Relaxed surfaces of AlSbO4 (Cmmm)

Miller indices refer to the conventional cell with roughly a = 6.4 Å, b = 6.4 Å, c = 3.0 Å. A slab's termination, or an adsorbate's site, needn't be the most stable one. Unless it was free, the lattice is the bulk crystal's, which may come from another functional.

A (010) slab (5 Al, 20 O and 5 Sb atoms), relaxed in r2SCAN:
30
Lattice="3.0159 0 0 0 6.2872 0 0 0 29.787" pbc="T T F"
O 0 0 7.083
Sb 1.508 0 8.306
O 1.508 1.995 8.347
O 1.508 4.292 8.347
Al 0 3.144 8.569
O 0 0 9.696
O 0 3.144 10.4
Al 0 0 11.605
O 1.508 1.199 11.657
Sb 1.508 3.144 11.706
O 1.508 5.088 11.657
O 0 3.144 12.986
O 0 0 13.584
Sb 1.508 0 14.894
O 1.508 1.956 14.894
Al 0 3.144 14.894
O 1.508 4.331 14.894
O 0 0 16.203
O 0 3.144 16.801
O 1.508 1.199 18.13
Sb 1.508 3.144 18.081
O 1.508 5.088 18.13
Al 0 0 18.182
O 0 3.144 19.387
O 0 0 20.092
Al 0 3.144 21.218
O 1.508 1.995 21.44
O 1.508 4.292 21.44
Sb 1.508 0 21.481
O 0 0 22.704
